Relaxed structures from a DFT study of interstitial P in GaP (F-43m)

They can include metastable forms and reference structures, such as a clean host or a free molecule. Learned potentials proposed many of the starting structures, and made any amorphous part.

A periodic cell (Ga128P129, charge -1), relaxed in DD-r2SCAN (10.7% exact exchange):
257
Lattice="-10.8878 10.8878 10.8878 10.8878 -10.8878 10.8878 10.8878 10.8878 -10.8878" pbc="T T T"
P 9.523 9.53 -6.814
Ga 8.155 8.161 -5.468
Ga 5.447 5.446 -5.439
P 6.809 4.088 -4.076
P 4.088 6.808 -4.074
P 9.515 6.797 -4.116
P 14.981 6.787 -4.112
P 6.754 9.519 -4.148
Ga 13.622 5.333 -2.838
Ga 10.875 8.154 -2.754
Ga 8.094 10.895 -2.823
Ga 5.451 2.737 -2.7
Ga 10.887 2.73 -2.722
Ga 2.727 5.468 -2.694
Ga 8.173 5.452 -2.719
Ga 5.46 8.164 -2.718
Ga 2.727 10.885 -2.721
Ga 5.441 13.614 -2.725
Ga 2.725 16.321 -2.699
P 12.256 6.657 -1.546
P 9.437 9.565 -1.5
P 12.25 1.367 -1.364
P 17.689 1.361 -1.353
P 9.538 4.102 -1.351
P 14.977 4.072 -1.381
P 4.092 9.526 -1.363
P 6.805 12.25 -1.381
P 1.359 17.69 -1.352
P 1.363 1.369 -1.35
P 6.816 1.37 -1.348
P 4.093 4.102 -1.343
P 1.357 6.82 -1.347
P 6.837 6.823 -1.345
P 1.365 12.216 -1.33
P 4.086 14.963 -1.346
Ga 13.648 8.092 -0.333
Ga -0.001 0.005 0.004
Ga 5.449 0.006 0.003
Ga 10.898 0.009 0.007
Ga 16.322 0.006 0.006
Ga 2.727 2.733 0.005
Ga 8.176 2.738 0.002
Ga 13.608 2.736 -0.006
Ga -0.007 5.456 0.008
Ga 5.469 5.459 0.006
Ga 10.915 5.485 0.002
Ga 16.295 5.465 0.012
Ga 2.73 8.171 0.002
Ga 8.235 8.199 0.005
Ga -0.009 10.868 0.014
Ga 5.459 10.886 -0.008
Ga 2.727 13.598 0.01
Ga -0.003 16.326 0.004
P 11.746 9.093 0.432
P 14.902 6.86 1.304
P 1.36 -1.36 1.361
P 6.81 -1.358 1.361
P 12.248 -1.36 1.361
P 17.686 -1.358 1.361
P 4.087 1.367 1.363
P 9.534 1.37 1.362
P 14.962 1.37 1.361
P 1.36 4.094 1.361
P 6.82 4.094 1.37
P 12.248 4.092 1.361
P 17.676 4.094 1.352
P 4.096 6.815 1.361
P 9.594 6.86 1.419
P 1.36 9.514 1.361
P 6.82 9.526 1.355
P 4.094 12.237 1.361
P 1.36 14.963 1.361
Ga 2.722 0.005 2.718
Ga 8.174 0.006 2.716
Ga 13.598 0.009 2.715
Ga 19.047 0.006 2.719
Ga -0.006 2.733 2.717
Ga 5.454 2.732 2.716
Ga 10.889 2.736 2.729
Ga 16.32 2.738 2.72
Ga 2.728 5.457 2.714
Ga 8.201 5.465 2.711
Ga 13.582 5.485 2.72
Ga -0.01 8.171 2.721
Ga 5.464 8.167 2.725
Ga 2.73 10.868 2.709
Ga 8.179 10.88 2.713
Ga -0.006 13.598 2.713
Ga 5.456 13.601 2.718
Ga 2.724 16.326 2.719
Ga -0.002 19.054 2.719
Ga 10.849 8.092 3.056
P 12.25 -4.084 4.09
P 4.082 -1.362 4.074
P 9.541 -1.356 4.071
P 14.948 -1.363 4.063
P 1.357 1.369 4.072
P 6.807 1.361 4.075
P 12.246 1.367 4.086
P 17.681 1.37 4.071
P -1.373 4.102 4.065
P 4.089 4.094 4.071
P 9.519 4.072 4.103
P 14.958 4.102 4.073
P 1.363 6.82 4.07
P 6.813 6.8 4.09
P -1.371 9.526 4.086
P 4.094 9.523 4.081
P -4.085 12.25 4.103
P 1.356 12.216 4.053
P 6.819 12.245 4.08
P -1.366 14.963 4.069
P 4.089 14.959 4.068
P 1.362 17.69 4.074
P 9.451 9.556 4.186
P 12.241 6.657 4.269
Ga 2.724 -2.726 5.437
Ga 8.185 -2.723 5.42
Ga -0.003 0.006 5.434
Ga 5.446 0.002 5.427
Ga 10.889 0.004 5.448
Ga 16.299 0.005 5.408
Ga -2.73 2.737 5.423
Ga 2.724 2.735 5.421
Ga 8.161 2.714 5.448
Ga 13.609 2.73 5.445
Ga 5.448 5.446 5.443
Ga -0.007 5.468 5.417
Ga -2.739 8.164 5.44
Ga 2.726 8.169 5.442
Ga -0.006 10.885 5.444
Ga 5.455 10.881 5.443
Ga -2.721 13.614 5.447
Ga 2.727 13.562 5.394
Ga -0.004 16.321 5.422
Ga 10.889 -5.444 5.452
Ga 13.611 -2.722 5.45
Ga 8.122 8.157 5.502
Ga -5.374 10.895 5.546
Ga 10.874 5.333 5.56
P 1.352 14.9 6.723
P 9.525 -4.081 6.804
P 1.359 -1.36 6.789
P 6.83 -1.361 6.763
P 12.248 -1.36 6.808
P -1.373 1.38 6.772
P 4.087 1.375 6.775
P 9.521 1.353 6.817
P 14.969 1.363 6.8
P -4.088 4.088 6.798
P 1.363 4.119 6.758
P 6.803 4.082 6.809
P -6.794 6.797 6.839
P -1.367 6.808 6.797
P 4.083 6.807 6.807
P 9.515 6.787 6.835
P 1.361 9.528 6.802
P 6.779 9.527 6.847
P 4.087 12.241 6.794
P -6.794 12.268 6.838
P -1.36 12.251 6.811
P 12.245 -6.769 6.852
P 12.257 4.012 6.887
P -4.033 9.519 6.87
Ga 5.487 -2.731 8.108
Ga 2.724 0.016 8.131
Ga -0.004 2.774 8.101
Ga 10.884 -8.153 8.189
Ga 8.161 -5.442 8.167
Ga 10.883 -2.719 8.168
Ga 8.154 -0.006 8.167
Ga 5.438 2.72 8.161
Ga 10.882 2.674 8.216
Ga -2.726 5.446 8.162
Ga 2.719 5.444 8.159
Ga 8.154 5.438 8.187
Ga -5.435 8.161 8.19
Ga -0.002 8.166 8.16
Ga 5.423 8.165 8.191
Ga 10.884 8.162 8.173
Ga -8.164 10.894 8.176
Ga -2.691 10.893 8.202
Ga 2.72 10.892 8.163
Ga 8.163 10.889 8.184
Ga 5.448 13.602 8.162
P 4.158 -1.332 9.424
P 1.381 1.455 9.434
P 9.52 -6.794 9.539
P 6.796 -4.088 9.52
P 9.515 -1.365 9.529
P 6.79 1.358 9.53
P -1.361 4.086 9.515
P 4.082 4.085 9.524
P 9.52 4.071 9.542
P -4.074 6.8 9.542
P 1.359 6.804 9.52
P 6.795 6.803 9.542
P -6.802 9.53 9.536
P -1.339 9.525 9.547
P 4.068 9.532 9.539
P 9.527 9.526 9.536
Ga -0.079 0.134 10.659
Ga 8.154 -8.156 10.895
Ga 8.144 -2.721 10.885
Ga 5.43 -0.008 10.898
Ga -2.712 2.712 10.882
Ga 2.717 2.732 10.889
Ga 8.153 2.713 10.892
Ga -5.437 5.436 10.896
Ga -0.001 5.443 10.88
Ga 5.437 5.439 10.893
Ga -8.165 8.166 10.891
Ga -2.713 8.165 10.896
Ga 2.712 8.165 10.889
Ga 8.162 8.167 10.893
P 9.522 -9.52 12.247
P 9.512 -4.073 12.25
P 9.514 1.349 12.25
P -1.337 1.354 12.235
P -4.073 4.074 12.245
P 1.36 4.091 12.249
P -6.802 6.802 12.248
P 4.073 6.802 12.248
P 9.523 6.802 12.25
P 6.788 -1.362 12.256
P 4.057 1.354 12.263
P 6.794 4.074 12.253
P -1.353 6.802 12.251
P 1.862 -1.795 13.178
Ga 8.14 -5.429 13.604
Ga 5.374 -2.689 13.606
Ga 8.149 -0.002 13.618
Ga 0.003 2.732 13.609
Ga 5.433 2.712 13.617
Ga -2.716 5.439 13.605
Ga 2.721 5.443 13.619
Ga 8.158 5.436 13.602
Ga -5.441 8.167 13.605
Ga 0.009 8.165 13.609
Ga 5.434 8.165 13.602
Ga 2.799 0.133 13.839
P 6.771 -4.065 14.955
P -1.361 4.085 14.974
P 4.082 4.086 14.983
P -4.074 6.803 14.956
P 6.795 6.8 14.956
P 4.171 -1.323 15.111
P 1.339 1.455 15.064
Ga 5.435 -5.436 16.33
Ga -2.717 2.72 16.337
Ga -5.434 5.438 16.311
Ga 2.733 -2.734 16.364
Ga -0.004 0.016 16.367
Ga 2.725 2.774 16.397
P 1.362 -1.36 17.709
P -1.366 1.375 17.723
P -4.082 4.081 17.689

A periodic cell (Ga128P129, charge +1), relaxed in r2SCAN:
257
Lattice="-10.9039 10.9039 10.9039 10.9039 -10.9039 10.9039 10.9039 10.9039 -10.9039" pbc="T T T"
Ga 10.903 8.179 -8.179
Ga 8.178 10.905 -8.178
P 12.266 6.814 -6.815
P 9.538 9.54 -6.815
P 6.817 12.27 -6.815
Ga 8.176 8.175 -5.458
Ga 16.347 5.437 -5.433
Ga 13.614 8.17 -5.433
Ga 5.466 10.908 -5.441
Ga 10.879 10.903 -5.432
P 4.108 6.797 -4.081
P 9.537 6.808 -4.094
P 14.979 6.802 -4.08
P 6.822 9.536 -4.089
P 12.251 9.539 -4.081
P 4.104 12.272 -4.08
P 9.525 12.274 -4.082
Ga 10.899 2.722 -2.69
Ga 2.76 5.416 -2.724
Ga 8.181 5.45 -2.726
Ga 13.614 5.437 -2.728
Ga 5.464 8.172 -2.727
Ga 10.891 8.174 -2.725
Ga 2.74 10.905 -2.725
Ga 8.17 10.906 -2.727
Ga 5.462 13.64 -2.722
Ga 2.746 16.376 -2.732
P 1.373 1.359 -1.361
P 4.137 4.035 -1.357
P 14.984 4.078 -1.37
P 1.389 6.79 -1.372
P 6.82 6.805 -1.36
P 12.255 6.807 -1.37
P 4.105 9.537 -1.37
P 9.523 9.536 -1.371
P 1.376 12.274 -1.372
P 6.822 12.274 -1.363
P 4.104 15.011 -1.367
P 1.38 17.735 -1.367
P 12.267 1.36 -1.346
P 9.537 4.09 -1.346
P 6.793 1.429 -1.071
Ga 0.006 -0.001 0.006
Ga 16.351 0 0.005
Ga 2.719 2.722 0.012
Ga 13.634 2.734 0.014
Ga 19.086 2.7 -0.022
Ga 5.464 5.444 0.007
Ga 16.352 5.441 -0.019
Ga 10.911 5.457 0.014
Ga 2.744 8.167 -0.019
Ga 8.177 8.174 0.005
Ga 13.618 8.175 -0.019
Ga 5.467 10.903 -0.01
Ga 10.877 10.909 -0.022
Ga 2.74 13.64 -0.014
Ga 10.988 0.069 0.142
Ga 8.246 2.811 0.142
Ga 5.342 0.007 0.175
P 17.711 4.051 1.32
P 14.978 6.801 1.333
P 1.382 9.537 1.328
P 12.228 9.534 1.32
P 4.109 12.273 1.339
P 1.376 15.007 1.341
P 1.368 -1.361 1.371
P 6.801 -1.376 1.444
P 12.303 -1.37 1.431
P 17.716 -1.361 1.364
P -1.36 1.361 1.363
P 14.989 1.359 1.372
P 1.361 4.093 1.364
P 6.807 4.125 1.431
P 12.266 4.089 1.378
P 4.093 6.808 1.36
P 9.536 6.812 1.372
P 6.816 9.539 1.364
P 4.009 1.395 1.471
P 9.56 1.383 1.457
Ga 16.353 -2.724 2.726
Ga -0.001 2.725 2.729
Ga 16.357 2.724 2.726
Ga 2.727 5.452 2.726
Ga 13.633 5.456 2.729
Ga 0.023 8.162 2.669
Ga 5.453 8.176 2.726
Ga 10.901 8.18 2.726
Ga 2.758 10.897 2.679
Ga 8.178 10.905 2.726
Ga 0.009 13.639 2.681
Ga 5.452 13.629 2.725
Ga 2.728 16.359 2.724
Ga 5.435 -2.742 2.787
Ga 10.916 -2.734 2.776
Ga 2.676 -0.008 2.792
Ga 8.172 -0.005 2.784
Ga 13.658 0.004 2.773
Ga 5.443 2.739 2.776
Ga 10.928 2.751 2.79
Ga 8.182 5.481 2.773
P -1.345 9.532 4.01
P 1.408 12.282 4.015
P -1.349 15.039 4.015
P 6.812 -4.106 4.125
P 12.284 -4.1 4.116
P 4.071 -1.365 4.125
P 9.548 -1.368 4.122
P 15.012 -1.369 4.115
P 1.331 1.371 4.127
P 6.809 1.371 4.122
P 12.284 1.365 4.123
P -1.366 4.095 4.082
P 4.077 4.107 4.116
P 9.542 4.107 4.123
P 14.994 4.089 4.089
P 1.358 6.822 4.078
P 6.808 6.835 4.115
P 12.266 6.817 4.089
P 4.084 9.542 4.081
P 9.543 9.544 4.089
P 6.813 12.265 4.089
P 4.087 14.993 4.088
Ga -2.699 8.059 5.248
Ga 0.073 10.888 5.32
Ga -2.743 13.704 5.32
Ga -2.728 2.733 5.448
Ga -0.006 5.466 5.446
Ga 2.716 8.183 5.445
Ga 5.448 10.903 5.446
Ga 2.727 13.626 5.443
Ga -0.005 16.357 5.443
Ga 10.914 -5.465 5.469
Ga 8.179 -2.736 5.475
Ga 13.646 -2.735 5.471
Ga 5.441 0.002 5.475
Ga 10.913 0 5.476
Ga 2.712 2.737 5.469
Ga 8.177 2.736 5.476
Ga 13.644 2.734 5.471
Ga 5.442 5.469 5.471
Ga 10.911 5.467 5.471
Ga 8.181 8.193 5.463
Ga 8.176 13.606 5.472
P -4.26 9.371 6.39
P -1.26 12.371 6.597
P 9.549 -4.101 6.825
P 6.811 -1.366 6.824
P 12.281 -1.369 6.826
P 4.076 1.372 6.825
P 9.545 1.368 6.826
P -4.086 4.1 6.812
P 1.343 4.108 6.82
P 6.808 4.104 6.826
P 12.28 4.103 6.823
P -6.787 6.843 6.82
P -1.395 6.843 6.796
P 4.07 6.835 6.823
P 9.545 6.831 6.823
P 6.809 9.548 6.815
P 1.344 9.568 6.801
P -6.788 12.236 6.796
P 4.081 12.263 6.81
P 9.547 12.252 6.822
P -4.062 14.974 6.801
P 1.342 14.973 6.809
P 6.812 14.978 6.823
Ga -2.779 10.851 7.235
Ga 8.179 -5.465 8.178
Ga 5.443 -2.734 8.178
Ga 10.921 -2.741 8.179
Ga 2.712 0.002 8.178
Ga 8.178 0.001 8.178
Ga -0.013 2.734 8.177
Ga 5.436 2.744 8.179
Ga 10.914 2.737 8.178
Ga -2.73 5.46 8.181
Ga 2.689 5.487 8.18
Ga 8.178 5.467 8.179
Ga -5.394 8.237 8.186
Ga -0.055 8.237 8.158
Ga 5.445 8.191 8.177
Ga 10.913 8.189 8.182
Ga -8.171 10.9 8.181
Ga 2.723 10.908 8.178
Ga 8.179 10.897 8.177
Ga -5.393 13.576 8.158
Ga 5.447 13.618 8.179
P -3.267 10.363 9.341
P 9.546 -6.829 9.533
P 6.813 -4.098 9.531
P 4.079 -1.364 9.531
P 9.55 -1.369 9.53
P 1.348 1.369 9.533
P 6.808 1.373 9.53
P -1.368 4.099 9.543
P 4.063 4.116 9.531
P 9.547 4.103 9.532
P 6.81 6.832 9.534
P 1.308 6.864 9.547
P 4.078 9.547 9.544
P 9.547 9.549 9.541
P 6.809 12.25 9.533
P -4.057 6.84 9.558
P -6.791 9.573 9.558
P -1.298 9.52 9.833
Ga 10.911 -5.463 10.886
Ga 8.181 -2.733 10.882
Ga 5.444 0.004 10.882
Ga 10.915 0 10.881
Ga -2.728 2.733 10.91
Ga 2.714 2.734 10.886
Ga 8.177 2.738 10.881
Ga -0.005 5.446 10.916
Ga -5.443 5.467 10.907
Ga 5.44 5.471 10.885
Ga 10.913 5.467 10.889
Ga -8.164 8.187 10.907
Ga 2.717 8.19 10.911
Ga 8.176 8.194 10.893
Ga -2.72 8.069 11.079
P 9.544 -4.103 12.236
P 6.809 -1.368 12.235
P 4.074 1.367 12.236
P 9.547 1.37 12.234
P 6.81 4.108 12.232
P 9.546 6.836 12.243
P -1.366 1.367 12.267
P -4.088 4.095 12.275
P 1.366 4.088 12.268
P -6.807 6.824 12.277
P 4.081 6.82 12.264
P -1.332 6.735 12.375
Ga 8.184 -5.509 13.558
Ga 5.44 -2.737 13.578
Ga 2.668 0.007 13.558
Ga 8.178 0.001 13.572
Ga -0.002 2.726 13.633
Ga 5.435 2.75 13.573
Ga 2.725 5.454 13.63
Ga 8.17 5.485 13.582
Ga -2.735 5.403 13.696
P 6.792 -4.174 14.881
P 4.003 -1.385 14.881
P 6.805 1.382 14.914
P 1.368 1.361 14.986
P -1.356 4.058 15.031
P 4.095 4.085 14.982
P 6.816 6.81 14.985
Ga 5.332 0.028 16.152
Ga 2.739 2.721 16.35
Ga 5.457 5.443 16.348
Ga 5.449 -5.45 16.352
Ga 2.727 -2.728 16.352
Ga 0.006 -0.001 16.352
P 1.374 -1.359 17.716
P 1.381 4.07 17.724
Ga 0.007 2.714 19.081

A periodic cell (Ga128P129, net moment 1 μB), relaxed in r2SCAN:
257
Lattice="-10.9039 10.9039 10.9039 10.9039 -10.9039 10.9039 10.9039 10.9039 -10.9039" pbc="T T T"
Ga 10.907 8.176 -8.174
Ga 8.182 10.897 -8.179
P 12.267 6.814 -6.809
P 9.542 9.538 -6.813
Ga 8.174 8.175 -5.457
Ga 5.455 5.455 -5.448
Ga 10.903 5.452 -5.447
Ga 13.626 8.177 -5.443
P 6.733 9.53 -4.17
P 6.818 4.092 -4.085
P 9.542 6.818 -4.085
P 14.989 6.809 -4.083
P 12.256 9.546 -4.089
Ga 8.034 10.954 -2.868
Ga 5.455 2.732 -2.72
Ga 10.905 2.729 -2.723
Ga 13.624 5.432 -2.731
Ga 2.725 5.455 -2.72
Ga 8.181 5.455 -2.722
Ga 5.446 8.175 -2.729
Ga 10.879 8.214 -2.714
Ga 2.724 10.897 -2.721
Ga 5.424 13.649 -2.735
Ga 2.718 16.355 -2.717
P 9.358 9.62 -1.545
P 1.366 1.362 -1.363
P 6.818 1.365 -1.359
P 12.268 1.362 -1.364
P 4.089 4.091 -1.359
P 9.546 4.095 -1.357
P 15.004 4.073 -1.37
P 1.364 6.817 -1.359
P 6.818 6.818 -1.361
P 12.281 6.81 -1.37
P 4.09 9.538 -1.361
P 6.781 12.294 -1.383
P 4.075 15.002 -1.355
P 1.359 17.721 -1.36
P 1.365 12.249 -1.343
Ga 5.453 0.002 0.002
Ga 10.904 0.003 0.001
Ga 2.728 2.725 0.001
Ga 8.18 2.729 0.002
Ga 13.633 2.724 -0.004
Ga 16.428 5.37 -0.007
Ga 0.002 5.451 0
Ga 5.455 5.452 0
Ga 10.912 5.459 0.009
Ga 2.729 8.176 0.004
Ga 8.188 8.214 -0.024
Ga -0.002 10.894 0.011
Ga 5.449 10.913 -0.008
Ga 2.723 13.629 0.007
Ga -0.001 16.355 0.003
P 11.321 9.212 0.419
P 1.364 -1.365 1.367
P 6.812 -1.361 1.367
P -1.344 1.345 1.366
P 4.085 1.359 1.365
P 9.539 1.362 1.365
P 14.991 1.358 1.357
P 17.767 4.039 1.368
P 1.366 4.09 1.362
P 6.805 4.076 1.364
P 12.269 4.082 1.366
P 15.112 6.69 1.395
P -1.361 6.817 1.36
P 4.094 6.814 1.364
P 9.533 6.81 1.377
P 1.366 9.538 1.365
P 6.814 9.546 1.353
P -1.364 12.266 1.367
P 4.09 12.268 1.366
P 1.361 14.994 1.367
P -1.36 17.721 1.364
Ga 5.448 -2.722 2.731
Ga 10.9 -2.724 2.728
Ga 2.724 -0.002 2.73
Ga 8.175 0 2.73
Ga 13.611 0 2.708
Ga 0.007 2.725 2.724
Ga 5.447 2.718 2.728
Ga 10.899 2.723 2.73
Ga 16.362 2.71 2.72
Ga 8.172 5.431 2.721
Ga 13.647 5.408 2.744
Ga -2.717 5.451 2.719
Ga 2.73 5.452 2.725
Ga 0 8.183 2.722
Ga 5.46 8.176 2.723
Ga -2.726 10.907 2.732
Ga 2.729 10.902 2.726
Ga 8.189 10.898 2.7
Ga 0 13.629 2.729
Ga 5.452 13.628 2.73
Ga -2.721 16.359 2.726
Ga 2.724 16.356 2.731
Ga 10.908 8.015 2.89
P 6.811 -4.085 4.094
P 12.263 -4.087 4.09
P 4.084 -1.364 4.097
P 9.536 -1.364 4.093
P 14.96 -1.37 4.057
P 1.365 1.364 4.091
P 6.807 1.356 4.096
P 12.26 1.358 4.088
P 17.716 1.355 4.081
P -1.356 4.098 4.076
P 4.092 4.087 4.091
P 9.533 4.073 4.1
P 15.007 4.059 4.104
P -4.072 6.807 4.1
P 1.369 6.829 4.076
P 6.82 6.809 4.085
P -1.361 9.544 4.09
P 4.096 9.54 4.085
P 9.566 9.542 4.08
P -4.084 12.273 4.097
P 1.364 12.263 4.086
P 6.829 12.26 4.082
P -1.36 14.995 4.09
P 4.09 14.991 4.093
P 12.298 6.69 4.209
Ga -0.009 0.009 5.45
Ga 16.304 0.001 5.401
Ga -2.736 2.745 5.425
Ga 0.001 5.476 5.428
Ga 2.73 8.182 5.448
Ga 8.188 8.173 5.443
Ga 5.461 10.901 5.445
Ga 2.727 13.623 5.448
Ga 5.451 -5.451 5.456
Ga 10.903 -5.448 5.455
Ga 8.173 -2.725 5.458
Ga 13.624 -2.726 5.452
Ga 5.444 -0.003 5.462
Ga 10.9 -0.003 5.456
Ga 2.729 2.724 5.453
Ga 8.171 2.714 5.459
Ga 13.623 2.71 5.459
Ga -5.451 5.45 5.454
Ga 10.896 5.37 5.524
Ga 5.455 5.453 5.452
Ga -2.715 8.18 5.458
Ga -5.394 10.908 5.51
Ga 0.001 10.906 5.454
Ga -2.721 13.636 5.456
P 12.266 -6.807 6.824
P 9.542 -4.087 6.817
P 14.987 -4.091 6.815
P 6.807 -1.368 6.826
P 12.264 -1.365 6.818
P -1.384 1.39 6.782
P 4.081 1.356 6.83
P 9.536 1.354 6.824
P 14.984 1.355 6.813
P -4.092 4.092 6.813
P 1.368 4.126 6.777
P 6.812 4.085 6.819
P -6.804 6.807 6.833
P -1.356 6.82 6.813
P 4.093 6.819 6.812
P 9.54 6.804 6.82
P 1.366 9.543 6.813
P 6.825 9.536 6.807
P -6.808 12.272 6.821
P -1.36 12.269 6.819
P 4.095 12.26 6.808
P 1.363 14.981 6.807
P 12.271 4.039 6.863
P -4.053 9.536 6.852
Ga -0.02 2.793 8.114
Ga 10.908 -8.18 8.178
Ga 8.183 -5.456 8.175
Ga 5.443 -2.731 8.188
Ga 10.903 -2.726 8.182
Ga 2.7 -0.006 8.19
Ga 8.173 -0.006 8.185
Ga 5.449 2.723 8.182
Ga 10.899 2.694 8.21
Ga 8.174 5.448 8.183
Ga -2.735 5.468 8.169
Ga 2.727 5.46 8.172
Ga -5.447 8.18 8.189
Ga 0.004 8.182 8.177
Ga 5.458 8.179 8.174
Ga 10.903 8.174 8.177
Ga -8.173 10.907 8.179
Ga -2.706 10.908 8.199
Ga 2.729 10.904 8.176
Ga 8.184 10.898 8.173
Ga 5.458 13.618 8.172
P 9.546 -6.819 9.54
P 6.819 -4.1 9.541
P 9.538 -1.366 9.546
P 6.812 1.362 9.547
P 1.358 1.466 9.466
P -1.376 4.111 9.529
P 4.091 4.097 9.538
P 9.539 4.085 9.547
P -4.091 6.82 9.549
P 1.365 6.818 9.538
P 6.816 6.817 9.542
P -6.815 9.544 9.544
P 4.093 9.54 9.537
P 9.545 9.538 9.539
P 6.823 12.258 9.537
P 4.079 -1.361 9.566
P -1.354 9.539 9.551
Ga -0.273 0.31 10.632
Ga 8.209 -8.21 10.899
Ga 2.89 -2.889 10.909
Ga 8.176 -2.73 10.903
Ga 5.457 -0.001 10.916
Ga 8.177 2.724 10.908
Ga -2.792 2.794 10.885
Ga 2.716 2.755 10.904
Ga -5.477 5.476 10.906
Ga -0.008 5.465 10.897
Ga 5.454 5.456 10.904
Ga -8.183 8.184 10.904
Ga -2.727 8.182 10.909
Ga 2.727 8.18 10.901
Ga 8.181 8.178 10.904
Ga -10.893 10.894 10.902
Ga 5.455 10.901 10.901
P 6.817 -1.366 12.274
P 4.103 1.395 12.26
P -1.44 1.466 12.262
P -4.128 4.126 12.273
P 1.361 4.111 12.266
P 6.823 4.098 12.266
P -6.829 6.829 12.273
P -1.367 6.818 12.27
P 4.09 6.817 12.264
P 1.354 9.537 12.259
P 6.817 9.539 12.265
P 1.901 -1.766 12.805
Ga 5.475 -2.734 13.65
Ga 5.466 2.745 13.635
Ga 0 2.754 13.621
Ga -2.732 5.46 13.632
Ga 2.73 5.462 13.634
Ga 5.452 8.178 13.625
Ga 2.859 0.104 13.763
P 1.355 1.395 15.007
P -1.367 4.097 14.996
P 4.091 4.096 14.996
P 6.814 6.813 14.988
P 4.169 -1.36 15.074
Ga 2.745 -2.734 16.379
Ga 0.012 -0.001 16.361
Ga -2.723 2.723 16.354
Ga 2.73 2.745 16.37
P 1.369 -1.366 17.722
P -1.358 1.362 17.717
P -4.086 4.085 17.717
